Relaxed surfaces of WN (Pnma)

Miller indices refer to the conventional cell with roughly a = 5.8 Å, b = 2.9 Å, c = 5.0 Å. A slab's termination, or an adsorbate's site, needn't be the most stable one. Unless it was free, the lattice is the bulk crystal's, which may come from another functional.

A (001) slab (24 N and 24 W atoms), relaxed in r2SCAN:
48
Lattice="2.8507 0 0 0 11.4209 0 0 0 28.8954" pbc="T T F"
N 0.557 4.28 7.833
N 0.557 9.99 7.833
N 0.557 1.436 7.878
N 0.557 7.147 7.878
W 1.982 0.015 8.488
W 1.982 2.853 8.506
W 1.982 5.725 8.488
W 1.982 8.564 8.506
N 1.982 4.309 10.103
N 1.982 10.019 10.103
W 0.557 0.07 10.881
W 0.557 2.884 10.931
W 0.557 5.78 10.881
W 0.557 8.594 10.931
N 1.982 1.437 11.743
N 1.982 7.148 11.743
N 0.557 4.364 12.535
N 0.557 10.075 12.535
W 1.982 2.899 13.328
W 1.982 8.609 13.328
W 1.982 0.045 13.403
W 1.982 5.755 13.403
N 0.557 1.511 14.18
N 0.557 7.221 14.18
N 1.982 4.288 15.025
N 1.982 9.998 15.025
W 0.557 0.044 15.802
W 0.557 5.754 15.802
W 0.557 2.9 15.877
W 0.557 8.61 15.877
N 1.982 1.434 16.67
N 1.982 7.145 16.67
N 0.557 4.362 17.461
N 0.557 10.072 17.461
W 1.982 0.018 18.324
W 1.982 2.915 18.274
W 1.982 5.729 18.324
W 1.982 8.625 18.274
N 0.557 1.49 19.102
N 0.557 7.201 19.102
W 0.557 0.073 20.717
W 0.557 2.946 20.699
W 0.557 5.784 20.717
W 0.557 8.656 20.699
N 1.982 4.362 21.327
N 1.982 10.073 21.327
N 1.982 1.519 21.372
N 1.982 7.23 21.372
